Relaxed structures from a DFT study of Si on Ge's site at the 30° Shockley partial in Ge (Fd-3m)

They can include metastable forms and reference structures, such as a clean host or a free molecule. Learned potentials proposed many of the starting structures, and made any amorphous part.

The defect in the perfect supercell (Ge575Si, charge -2), relaxed in r2SCAN:
576
Lattice="20.8635 -19.6703 0 20.8635 19.6703 0 0 0 16.0607" pbc="T T T"
Ge 20.864 -17.212 0
Ge 23.181 -16.391 0.001
Ge 16.227 -13.934 0
Ge 23.182 -13.933 0
Ge 18.544 -13.113 0.001
Ge 25.5 -13.112 0.001
Ge 11.591 -10.655 0
Ge 18.546 -10.655 0
Ge 25.501 -10.654 0
Ge 13.908 -9.834 0.001
Ge 20.863 -9.834 0.001
Ge 27.818 -9.833 0.002
Ge 13.909 -7.376 -0.001
Ge 20.864 -7.376 0
Ge 9.271 -6.556 0.001
Ge 16.227 -6.556 0.001
Ge 23.182 -6.556 0.002
Ge 9.273 -4.098 0
Ge 16.227 -4.098 0
Ge 23.182 -4.098 0
Ge 30.137 -4.098 0.002
Ge 37.09 -4.098 0
Ge 4.635 -3.278 0.001
Ge 11.59 -3.277 0.001
Ge 18.544 -3.277 0.001
Ge 25.499 -3.277 0.002
Ge 4.636 -0.82 0
Ge 11.591 -0.819 0
Ge 18.545 -0.819 0
Ge 25.5 -0.819 0.001
Ge 39.408 -0.82 0
Ge -0.001 0.001 0.001
Ge 6.954 0.001 0.001
Ge 13.908 0.001 0.001
Ge 20.862 0.001 0.002
Ge 27.817 0.001 0.002
Ge 34.771 -0.001 0.002
Ge 6.955 2.459 0
Ge 13.909 2.459 0
Ge 20.863 2.459 0.001
Ge 27.818 2.458 0.001
Ge 34.772 2.457 0
Ge 9.272 3.28 0.001
Ge 16.226 3.28 0.002
Ge 23.18 3.28 0.002
Ge 30.136 3.278 0.002
Ge 37.089 3.278 0.001
Ge 9.273 5.738 0
Ge 16.226 5.738 0.001
Ge 23.181 5.737 0.001
Ge 30.136 5.736 0.001
Ge 11.59 6.558 0.002
Ge 18.544 6.558 0.002
Ge 25.499 6.558 0.002
Ge 32.453 6.557 0.001
Ge 11.591 9.016 0.001
Ge 18.544 9.016 0
Ge 25.499 9.015 0
Ge 20.862 9.836 0.002
Ge 27.817 9.835 0.002
Ge 20.862 12.294 0.001
Ge 27.817 12.293 0
Ge 23.18 13.114 0.002
Ge 23.181 15.572 0
Ge 18.544 16.393 0.002
Ge 19.704 -16.391 2.009
Ge 19.705 -13.933 2.007
Ge 26.659 -13.933 2.008
Ge 15.067 -13.113 2.009
Ge 22.022 -13.112 2.009
Ge 15.068 -10.655 2.007
Ge 22.023 -10.654 2.007
Ge 28.978 -10.654 2.008
Ge 10.431 -9.835 2.009
Ge 17.386 -9.835 2.009
Ge 24.341 -9.834 2.009
Ge 10.431 -7.377 2.008
Ge 17.387 -7.376 2.008
Ge 24.345 -7.376 2.007
Ge 31.296 -7.375 2.009
Ge 12.749 -6.556 2.008
Ge 19.704 -6.556 2.009
Ge 26.663 -6.556 2.007
Ge 33.613 -6.556 2.004
Ge 5.795 -4.098 2.008
Ge 12.75 -4.098 2.007
Ge 19.704 -4.097 2.008
Ge 26.66 -4.098 2.008
Ge 33.613 -4.099 2.01
Ge 8.113 -3.278 2.009
Ge 15.067 -3.277 2.009
Ge 22.022 -3.277 2.009
Ge 28.976 -3.277 2.01
Ge 35.93 -3.278 2.009
Ge 1.159 -0.82 2.007
Ge 8.114 -0.82 2.008
Ge 15.068 -0.819 2.008
Ge 22.022 -0.819 2.008
Ge 28.977 -0.82 2.008
Ge 35.932 -0.82 2.009
Ge 3.476 0.001 2.009
Ge 10.431 0.001 2.009
Ge 17.385 0.002 2.009
Ge 24.34 0.001 2.01
Ge 31.296 -0.004 2.008
Ge 38.248 0 2.009
Ge 3.477 2.459 2.007
Ge 10.432 2.459 2.008
Ge 17.386 2.46 2.008
Ge 24.34 2.459 2.008
Ge 31.296 2.455 2.007
Ge 38.25 2.458 2.008
Ge 5.795 3.279 2.009
Ge 12.749 3.28 2.009
Ge 19.703 3.28 2.009
Ge 26.658 3.279 2.009
Ge 33.613 3.278 2.009
Ge 12.75 5.738 2.008
Ge 19.704 5.738 2.008
Ge 26.659 5.737 2.008
Ge 33.614 5.736 2.008
Ge 8.113 6.558 2.009
Ge 15.065 6.564 2.007
Ge 22.021 6.558 2.009
Ge 28.976 6.557 2.009
Ge 15.065 9.023 2.005
Ge 22.022 9.016 2.008
Ge 28.977 9.015 2.008
Ge 10.431 9.837 2.01
Ge 17.384 9.837 2.009
Ge 24.339 9.836 2.009
Ge 17.378 12.295 2.005
Ge 24.34 12.294 2.008
Ge 19.697 13.115 2.007
Ge 26.657 13.114 2.009
Ge 19.703 15.572 2.008
Ge 22.021 16.392 2.009
Ge 20.864 -17.212 4.015
Ge 23.181 -16.391 4.016
Ge 16.228 -13.933 4.015
Ge 23.182 -13.933 4.015
Ge 18.545 -13.113 4.016
Ge 25.499 -13.113 4.017
Ge 11.591 -10.655 4.015
Ge 18.546 -10.655 4.015
Ge 25.5 -10.655 4.016
Ge 13.908 -9.834 4.016
Ge 20.863 -9.834 4.016
Ge 27.817 -9.834 4.017
Ge 13.909 -7.376 4.015
Ge 20.865 -7.376 4.015
Ge 27.819 -7.376 4.016
Ge 9.271 -6.556 4.017
Ge 16.227 -6.556 4.017
Ge 23.183 -6.556 4.016
Ge 30.136 -6.555 4.018
Ge 9.273 -4.098 4.015
Ge 16.227 -4.098 4.015
Ge 23.182 -4.098 4.016
Ge 30.136 -4.098 4.017
Ge 37.09 -4.098 4.016
Ge 4.635 -3.278 4.016
Ge 11.59 -3.277 4.016
Ge 18.544 -3.277 4.017
Ge 25.499 -3.277 4.017
Ge 32.454 -3.278 4.019
Ge 4.636 -0.82 4.015
Ge 11.591 -0.819 4.015
Ge 18.545 -0.818 4.016
Ge 25.5 -0.82 4.016
Ge 32.455 -0.821 4.017
Ge 39.409 -0.82 4.016
Ge -0.001 0.001 4.016
Ge 6.953 0.001 4.016
Ge 13.908 0.002 4.016
Ge 20.863 0.001 4.017
Ge 27.817 0.001 4.017
Ge 34.772 0 4.017
Ge 6.954 2.459 4.015
Ge 13.909 2.46 4.015
Ge 20.863 2.459 4.016
Ge 27.818 2.459 4.016
Ge 34.773 2.458 4.016
Ge 9.271 3.279 4.017
Ge 16.225 3.282 4.016
Ge 23.18 3.28 4.017
Ge 30.136 3.277 4.016
Ge 37.09 3.279 4.017
Ge 9.273 5.737 4.016
Ge 16.225 5.741 4.014
Ge 23.181 5.737 4.016
Ge 30.137 5.735 4.015
Ge 11.589 6.558 4.017
Ge 18.543 6.559 4.017
Ge 25.498 6.558 4.017
Ge 32.454 6.557 4.016
Ge 11.59 9.016 4.016
Ge 18.544 9.017 4.016
Ge 25.499 9.016 4.016
Ge 13.907 9.837 4.018
Ge 20.861 9.837 4.017
Ge 27.817 9.835 4.017
Ge 13.908 12.294 4.015
Ge 20.859 12.294 4.014
Ge 27.817 12.293 4.016
Ge 16.225 13.115 4.018
Ge 23.177 13.114 4.016
Ge 23.181 15.572 4.015
Ge 18.544 16.393 4.017
Ge 19.704 -16.391 6.024
Ge 19.705 -13.933 6.023
Ge 26.659 -13.933 6.023
Ge 15.067 -13.113 6.024
Ge 22.022 -13.112 6.024
Ge 15.069 -10.655 6.022
Ge 22.023 -10.655 6.023
Ge 28.977 -10.655 6.024
Ge 10.431 -9.835 6.024
Ge 17.386 -9.834 6.024
Ge 24.34 -9.834 6.024
Ge 10.432 -7.377 6.023
Ge 17.388 -7.376 6.023
Ge 24.342 -7.376 6.024
Ge 31.295 -7.376 6.024
Ge 12.749 -6.556 6.023
Ge 19.705 -6.556 6.024
Ge 26.659 -6.556 6.025
Ge 33.612 -6.556 6.028
Ge 5.795 -4.098 6.023
Ge 12.75 -4.098 6.022
Ge 19.705 -4.098 6.023
Ge 26.659 -4.098 6.024
Ge 33.614 -4.098 6.025
Ge 8.112 -3.278 6.024
Ge 15.067 -3.277 6.024
Ge 22.022 -3.277 6.024
Ge 28.976 -3.277 6.025
Ge 35.931 -3.277 6.025
Ge 1.159 -0.82 6.023
Ge 8.113 -0.82 6.023
Ge 15.068 -0.819 6.023
Ge 22.023 -0.819 6.023
Ge 28.977 -0.82 6.024
Ge 35.932 -0.82 6.024
Ge 3.476 0.001 6.024
Ge 10.431 0.001 6.024
Ge 17.385 0.003 6.024
Ge 24.34 0.001 6.025
Ge 31.294 0 6.026
Ge 38.249 0.001 6.025
Ge 3.477 2.459 6.022
Ge 10.431 2.459 6.023
Ge 17.385 2.462 6.024
Ge 24.341 2.459 6.023
Ge 31.296 2.458 6.024
Ge 38.25 2.459 6.023
Ge 5.795 3.279 6.024
Ge 12.748 3.28 6.024
Ge 19.703 3.28 6.024
Ge 26.658 3.279 6.025
Ge 33.613 3.279 6.024
Ge 12.749 5.738 6.024
Ge 19.703 5.738 6.023
Ge 26.659 5.737 6.023
Ge 33.614 5.737 6.023
Ge 8.113 6.558 6.024
Ge 15.066 6.559 6.025
Ge 22.02 6.558 6.024
Ge 28.977 6.556 6.025
Ge 15.067 9.017 6.025
Ge 22.021 9.016 6.023
Ge 28.977 9.014 6.023
Ge 10.431 9.836 6.025
Ge 17.384 9.837 6.025
Ge 24.338 9.836 6.024
Ge 17.384 12.294 6.024
Ge 24.337 12.294 6.023
Ge 19.701 13.115 6.025
Ge 26.655 13.114 6.024
Ge 19.704 15.572 6.023
Ge 22.021 16.393 6.024
Ge 20.864 -17.212 8.031
Ge 23.181 -16.391 8.031
Ge 16.228 -13.933 8.03
Ge 23.182 -13.933 8.03
Ge 18.545 -13.113 8.032
Ge 25.499 -13.113 8.032
Ge 11.591 -10.655 8.03
Ge 18.546 -10.655 8.031
Ge 25.5 -10.655 8.031
Ge 13.908 -9.834 8.031
Ge 20.863 -9.834 8.032
Ge 27.817 -9.834 8.032
Ge 13.909 -7.376 8.03
Ge 20.865 -7.376 8.031
Ge 27.819 -7.376 8.032
Ge 9.271 -6.556 8.031
Ge 16.227 -6.556 8.031
Ge 23.183 -6.556 8.034
Ge 30.136 -6.555 8.033
Ge 9.273 -4.098 8.03
Ge 16.227 -4.098 8.03
Ge 23.182 -4.098 8.031
Ge 30.136 -4.098 8.032
Ge 37.09 -4.098 8.032
Ge 4.635 -3.278 8.032
Ge 11.59 -3.277 8.031
Ge 18.544 -3.277 8.032
Ge 25.499 -3.278 8.033
Ge 32.453 -3.278 8.034
Ge 4.636 -0.82 8.03
Ge 11.591 -0.819 8.03
Ge 18.545 -0.819 8.03
Ge 25.5 -0.82 8.031
Ge 32.455 -0.821 8.032
Ge 39.409 -0.82 8.031
Ge -0.001 0.001 8.032
Ge 6.953 0.001 8.032
Ge 13.908 0.002 8.031
Ge 20.862 0.001 8.032
Ge 27.817 0.001 8.033
Ge 34.772 0 8.033
Ge 6.954 2.459 8.031
Ge 13.909 2.46 8.031
Ge 20.863 2.459 8.031
Ge 27.818 2.458 8.031
Ge 34.773 2.458 8.031
Ge 9.271 3.279 8.032
Ge 16.225 3.283 8.033
Ge 23.18 3.28 8.032
Ge 30.136 3.277 8.034
Ge 37.09 3.279 8.032
Ge 9.273 5.737 8.031
Ge 16.225 5.741 8.033
Ge 23.181 5.737 8.031
Ge 30.137 5.735 8.031
Ge 11.589 6.558 8.033
Ge 18.543 6.559 8.033
Ge 25.498 6.558 8.032
Ge 32.454 6.557 8.032
Ge 11.59 9.016 8.032
Ge 18.544 9.017 8.032
Ge 25.499 9.015 8.03
Ge 13.907 9.837 8.034
Ge 20.861 9.837 8.033
Ge 27.817 9.835 8.032
Ge 13.908 12.294 8.039
Ge 20.859 12.294 8.033
Ge 27.817 12.293 8.03
Ge 16.224 13.115 8.034
Ge 23.177 13.114 8.033
Ge 23.181 15.572 8.031
Ge 18.544 16.393 8.032
Ge 19.704 -16.391 10.04
Ge 19.705 -13.933 10.038
Ge 26.659 -13.933 10.038
Ge 15.067 -13.113 10.039
Ge 22.022 -13.112 10.039
Ge 15.068 -10.655 10.038
Ge 22.024 -10.654 10.038
Ge 28.978 -10.654 10.039
Ge 10.431 -9.835 10.039
Ge 17.386 -9.835 10.039
Ge 24.341 -9.834 10.04
Ge 10.431 -7.377 10.038
Ge 17.387 -7.376 10.038
Ge 24.345 -7.376 10.04
Ge 31.296 -7.375 10.04
Ge 12.749 -6.556 10.039
Ge 19.704 -6.556 10.04
Ge 26.664 -6.556 10.043
Ge 5.795 -4.098 10.038
Ge 12.75 -4.098 10.037
Ge 19.704 -4.098 10.038
Ge 26.66 -4.098 10.039
Ge 33.613 -4.099 10.04
Ge 8.113 -3.278 10.039
Ge 15.067 -3.277 10.039
Ge 22.022 -3.277 10.04
Ge 28.976 -3.278 10.041
Ge 35.93 -3.278 10.041
Ge 1.159 -0.82 10.038
Ge 8.114 -0.82 10.038
Ge 15.068 -0.819 10.038
Ge 22.023 -0.819 10.038
Ge 28.977 -0.82 10.039
Ge 35.932 -0.82 10.039
Ge 3.476 0.001 10.039
Ge 10.431 0.001 10.039
Ge 17.385 0.002 10.039
Ge 24.34 0.001 10.04
Ge 31.296 -0.005 10.044
Ge 38.249 0.001 10.04
Ge 3.477 2.459 10.038
Ge 10.432 2.459 10.038
Ge 17.386 2.46 10.038
Ge 24.34 2.459 10.038
Ge 31.296 2.454 10.04
Ge 38.25 2.458 10.038
Ge 5.795 3.279 10.039
Ge 12.749 3.28 10.04
Ge 19.703 3.28 10.04
Ge 26.658 3.279 10.04
Ge 33.613 3.278 10.04
Ge 12.749 5.738 10.039
Ge 19.704 5.738 10.039
Ge 26.659 5.737 10.038
Ge 33.614 5.736 10.038
Ge 8.113 6.558 10.04
Ge 15.065 6.564 10.043
Ge 22.021 6.558 10.04
Ge 28.976 6.557 10.04
Ge 15.065 9.023 10.044
Ge 22.022 9.016 10.039
Ge 28.977 9.015 10.038
Ge 10.431 9.837 10.041
Ge 17.384 9.837 10.041
Ge 24.339 9.836 10.039
Ge 17.378 12.295 10.043
Ge 24.34 12.294 10.038
Ge 19.697 13.115 10.043
Ge 26.657 13.114 10.039
Ge 19.703 15.572 10.039
Ge 22.021 16.392 10.04
Ge 33.612 -6.556 10.052
Ge 20.863 -17.212 12.046
Ge 23.181 -16.391 12.047
Ge 16.227 -13.934 12.046
Ge 23.182 -13.933 12.046
Ge 18.544 -13.113 12.047
Ge 25.5 -13.112 12.047
Ge 11.591 -10.655 12.045
Ge 18.546 -10.655 12.046
Ge 25.501 -10.654 12.046
Ge 13.908 -9.834 12.046
Ge 20.863 -9.834 12.047
Ge 27.819 -9.833 12.048
Ge 13.909 -7.376 12.045
Ge 20.864 -7.376 12.046
Ge 9.271 -6.556 12.047
Ge 16.227 -6.556 12.047
Ge 23.182 -6.556 12.047
Ge 9.273 -4.098 12.045
Ge 16.227 -4.098 12.045
Ge 23.182 -4.098 12.046
Ge 30.137 -4.098 12.046
Ge 37.09 -4.098 12.047
Ge 4.635 -3.277 12.047
Ge 11.59 -3.277 12.046
Ge 18.544 -3.277 12.047
Ge 25.499 -3.277 12.048
Ge 4.636 -0.82 12.045
Ge 11.591 -0.819 12.045
Ge 18.545 -0.819 12.046
Ge 25.5 -0.82 12.046
Ge 39.408 -0.82 12.046
Ge -0.001 0.001 12.047
Ge 6.954 0.001 12.047
Ge 13.908 0.001 12.047
Ge 20.862 0.001 12.047
Ge 27.817 0.001 12.048
Ge 34.771 -0.001 12.048
Ge 6.955 2.459 12.046
Ge 13.909 2.459 12.046
Ge 20.863 2.459 12.046
Ge 27.818 2.458 12.046
Ge 34.772 2.457 12.046
Ge 9.272 3.28 12.047
Ge 16.226 3.28 12.047
Ge 23.18 3.28 12.047
Ge 30.136 3.278 12.048
Ge 37.09 3.278 12.047
Ge 9.273 5.738 12.046
Ge 16.226 5.739 12.047
Ge 23.181 5.737 12.046
Ge 30.136 5.736 12.046
Ge 11.59 6.558 12.048
Ge 18.544 6.559 12.048
Ge 25.499 6.558 12.047
Ge 32.453 6.557 12.047
Ge 11.591 9.016 12.048
Ge 18.544 9.016 12.047
Ge 25.499 9.015 12.046
Ge 20.862 9.836 12.047
Ge 27.817 9.835 12.047
Ge 20.862 12.294 12.046
Ge 27.817 12.293 12.046
Ge 23.179 13.114 12.047
Ge 23.181 15.572 12.046
Ge 18.544 16.393 12.048
Ge 27.826 -7.376 12.051
Ge 30.146 -6.555 12.054
Ge 32.457 -3.288 12.054
Ge 32.457 -0.827 12.051
Ge 13.904 9.845 12.055
Ge 13.888 12.308 12.084
Ge 16.215 13.115 12.054
Ge 19.702 -16.393 14.055
Ge 19.704 -13.935 14.053
Ge 26.662 -13.93 14.054
Ge 15.067 -13.113 14.054
Ge 22.021 -13.113 14.054
Ge 15.068 -10.655 14.053
Ge 22.023 -10.655 14.053
Ge 28.982 -10.647 14.054
Ge 10.431 -9.835 14.054
Ge 17.386 -9.835 14.055
Ge 24.34 -9.834 14.055
Ge 31.301 -9.825 14.056
Ge 10.432 -7.377 14.053
Ge 17.387 -7.376 14.053
Ge 24.342 -7.376 14.054
Ge 31.335 -7.362 14.055
Ge 12.749 -6.556 14.054
Ge 19.704 -6.556 14.055
Ge 26.66 -6.555 14.055
Si 33.612 -6.555 14.059
Ge 5.795 -4.098 14.053
Ge 12.75 -4.098 14.053
Ge 19.704 -4.098 14.053
Ge 26.66 -4.098 14.054
Ge 33.614 -4.14 14.055
Ge 8.113 -3.278 14.054
Ge 15.067 -3.277 14.054
Ge 22.022 -3.277 14.055
Ge 28.977 -3.278 14.056
Ge 35.924 -3.287 14.055
Ge 1.159 -0.819 14.053
Ge 8.114 -0.82 14.053
Ge 15.068 -0.819 14.053
Ge 22.023 -0.819 14.054
Ge 28.977 -0.82 14.054
Ge 35.927 -0.827 14.054
Ge 3.477 0.002 14.054
Ge 10.431 0.001 14.054
Ge 17.385 0.002 14.055
Ge 24.34 0.001 14.055
Ge 31.295 -0.001 14.056
Ge 38.245 -0.004 14.055
Ge 3.478 2.46 14.053
Ge 10.432 2.459 14.053
Ge 17.386 2.46 14.054
Ge 24.34 2.459 14.054
Ge 31.296 2.457 14.054
Ge 38.248 2.455 14.054
Ge 5.796 3.282 14.055
Ge 12.749 3.28 14.055
Ge 19.703 3.28 14.055
Ge 26.658 3.279 14.055
Ge 33.612 3.279 14.055
Ge 12.75 5.738 14.054
Ge 19.704 5.738 14.054
Ge 26.659 5.737 14.054
Ge 33.614 5.737 14.053
Ge 8.116 6.563 14.055
Ge 15.066 6.558 14.056
Ge 22.021 6.558 14.055
Ge 28.976 6.557 14.055
Ge 15.067 9.016 14.055
Ge 22.022 9.016 14.054
Ge 28.977 9.015 14.053
Ge 17.384 9.837 14.055
Ge 24.339 9.836 14.055
Ge 17.385 12.295 14.054
Ge 24.34 12.294 14.053
Ge 19.702 13.115 14.055
Ge 26.657 13.114 14.054
Ge 19.704 15.573 14.054
Ge 22.021 16.393 14.055
Ge 13.889 12.308 16.032
Ge 27.825 -7.376 16.058
Ge 30.145 -6.556 16.058
Ge 32.457 -3.287 16.059
Ge 32.456 -0.827 16.059
Ge 13.904 9.845 16.058
Ge 16.216 13.115 16.058
